Relaxed surfaces of SiF7P (P213)

Miller indices refer to the conventional cell with roughly a = 8.2 Å. A slab's termination, or an adsorbate's site, needn't be the most stable one. Unless it was free, the lattice is the bulk crystal's, which may come from another functional.

A (201) slab (84 F, 12 P and 12 Si atoms), relaxed in r2SCAN+rVV10 with the first 45 atoms held:
108
Lattice="8.0404 0 0 0 17.9788 0 0 0 25.9728" pbc="T T F"
F 6.154 3.477 11
P 2.784 0.553 11.148
F 0.235 7.963 11.086
F 5.907 12.887 11.211
F 4.19 7.94 11.278
F 2.068 12.371 11.336
F 3.785 17.318 11.269
F 7.871 17.178 11.402
F 1.952 3.685 11.488
Si 5.081 6.717 11.662
Si 2.959 11.162 11.762
F 4.224 14.378 11.921
F 4.159 5.521 12.061
F 6.08 0.832 12.209
F 2.06 9.955 12.165
F 0.139 5.266 12.313
F 0.204 14.388 12.452
Si 6.979 17.604 12.611
Si 1.061 4.07 12.711
F 5.972 7.102 12.886
F 3.85 11.588 12.972
F 6.088 16.395 13.037
F 0.17 2.847 13.096
F 7.805 11.449 13.105
P 6.804 10.235 13.225
F 1.887 15.879 13.163
F 4.255 2.824 13.287
F 2.133 7.311 13.374
P 1.236 14.523 13.639
F 7.901 0.024 13.807
F 7.836 9.205 13.829
F 1.96 4.472 13.918
F 3.816 8.774 14.14
F 5.981 13.506 14.052
F 3.881 17.955 14.162
P 5.256 3.456 14.331
F 6.154 10.668 14.596
P 2.784 7.744 14.744
F 0.235 15.155 14.682
F 5.907 2.1 14.806
F 2.068 1.584 14.932
F 3.785 6.53 14.865
F 4.19 15.132 14.873
F 7.871 6.391 14.998
F 1.952 10.877 15.084
F 6.111 17.267 6.848
F 3.95 3.658 6.909
F 4.255 0.813 7.677
F 2.153 5.263 7.72
F 7.889 10.083 7.777
F 1.952 14.505 7.823
Si 5.162 17.575 8.043
Si 3.028 4.029 8.109
F 4.269 16.33 8.343
F 2.099 2.828 8.46
F 6.059 11.647 8.576
F 0.076 16.011 8.652
F 0.207 7.168 8.864
Si 6.956 10.437 8.976
Si 1.036 14.841 9.037
F 3.916 4.412 9.336
F 6.062 9.207 9.326
F 5.999 17.923 9.315
F 0.17 13.587 9.385
F 7.762 4.247 9.451
P 6.796 3.013 9.64
F 1.906 8.64 9.558
F 4.292 13.667 9.676
F 2.139 0.125 9.776
P 1.227 7.305 10.051
F 7.833 10.799 10.218
F 7.867 2.033 10.257
F 1.905 15.248 10.266
F 5.964 6.313 10.445
F 3.816 1.587 10.55
F 3.88 10.763 10.569
P 5.276 14.258 10.753
Si 2.94 0.357 15.349
Si 5.09 13.915 15.263
F 4.233 3.589 15.521
F 4.181 12.714 15.677
F 2.01 17.137 15.703
F 6.115 8.044 15.831
F 0.078 12.382 15.932
F 0.173 3.605 16.054
Si 6.994 6.813 16.221
Si 1.061 11.23 16.314
F 5.988 14.326 16.472
F 3.809 0.726 16.59
F 6.062 5.627 16.621
F 0.248 9.967 16.739
F 1.882 5.035 16.838
F 7.807 0.697 16.93
F 2.111 14.466 16.852
P 6.89 17.389 16.897
F 4.043 9.815 16.98
P 1.264 3.63 17.198
F 7.916 7.176 17.421
F 1.936 11.698 17.519
F 7.937 16.391 17.526
P 5.175 10.47 17.866
F 3.09 16.146 18.196
F 6.091 17.681 18.217
F 0.31 4.128 18.347
F 3.8 13.909 18.402
P 2.446 14.72 18.375
F 5.75 9.131 18.466
F 4.27 10.858 19.091
